Relaxed crystal structures

VIr (Pm-3m), relaxed in r2SCAN:
{"group": "Pm-3m", "cell": {"a": 3.043}, "sites": [["V", "1a", 0, 0, 0], ["Ir", "1b", 0.5, 0.5, 0.5]]}

VGe (Pm-3m), relaxed in r2SCAN:
{"group": "Pm-3m", "cell": {"a": 3.107}, "sites": [["V", "1a", 0, 0, 0], ["Ge", "1b", 0.5, 0.5, 0.5]]}

VGe (Pm-3m), no spin, relaxed in r2SCAN:
{"group": "Pm-3m", "cell": {"a": 3.041}, "sites": [["V", "1a", 0, 0, 0], ["Ge", "1b", 0.5, 0.5, 0.5]]}
